Relaxed point defects in Ta5NbC4 (C2/m)

Each is one defect in a periodic cell, named by the atoms that it adds and removes. Nearby atoms may have rearranged, and its site needn't be the most stable one. Unless it was free, the lattice is the bulk crystal's, which may come from another functional.

S in place of one C atom (C23Nb6STa30), relaxed in r2SCAN:
60
Lattice="2.975 0 -12.135 8.306 -4.6665 -6.0646 -16.6121 0 12.1291" pbc="T T T"
C 8.42 -4.664 -15.692
Ta 5.516 -4.664 -13.169
Ta 2.988 -3.114 -12.117
Ta 7.255 -3.116 -11.083
C 2.578 -1.557 -10.65
C 2.573 -4.664 -10.643
Ta 4.728 -4.664 -10.046
Ta 4.724 -1.557 -10.037
C 6.896 -4.664 -9.601
C 0.087 -3.11 -9.629
Nb 2.243 -3.108 -9.12
C 4.383 -3.114 -8.573
Ta -0.244 -4.664 -8.17
Ta -0.259 -1.557 -8.159
Ta 6.541 -3.122 -8.122
C 1.913 -1.512 -7.607
C 1.889 -4.664 -7.534
Ta 4.012 -4.664 -7.105
Ta -2.771 -3.116 -7.102
Ta 1.524 -2.951 -6.167
Ta -5.307 -4.664 -6.068
Ta -5.318 -1.548 -6.053
Ta -1.242 -4.664 -5.044
Ta -1.051 -1.546 -5.018
S 1.041 -4.664 -4.642
C -5.728 -3.105 -4.585
C 1.076 -1.554 -4.575
Ta 3.327 -4.664 -3.956
Ta -3.582 -3.105 -3.973
Ta 3.243 -1.551 -3.993
C -8.219 -1.552 -3.564
C -1.416 -3.091 -3.529
Nb -6.063 -1.554 -3.055
Nb -6.066 -4.664 -3.043
Nb 0.726 -3.008 -2.919
C -3.915 -4.664 -2.514
C 2.907 -3.106 -2.514
C -3.923 -1.548 -2.508
Ta -1.736 -4.664 -2.063
Ta -8.565 -3.105 -2.094
Ta -1.765 -1.54 -2.057
C 0.418 -4.664 -1.489
C -6.393 -3.15 -1.542
C 0.409 -1.536 -1.454
Ta -4.266 -3.115 -1.039
Ta -11.077 -1.546 -1.038
Ta -6.782 -1.71 -0.103
Ta -6.819 -4.664 0
Ta -2.527 -4.664 1.028
Ta -2.52 -1.56 1.03
C -7.23 -3.107 1.489
Ta -5.063 -3.111 2.072
C -9.722 -1.571 2.535
Nb -7.556 -4.664 3.021
Nb -7.58 -1.654 3.145
C -5.4 -4.664 3.546
C -5.399 -1.556 3.55
C -7.897 -3.125 4.611
Ta -12.572 -1.547 5.026
Ta -10.826 -3.102 7.094
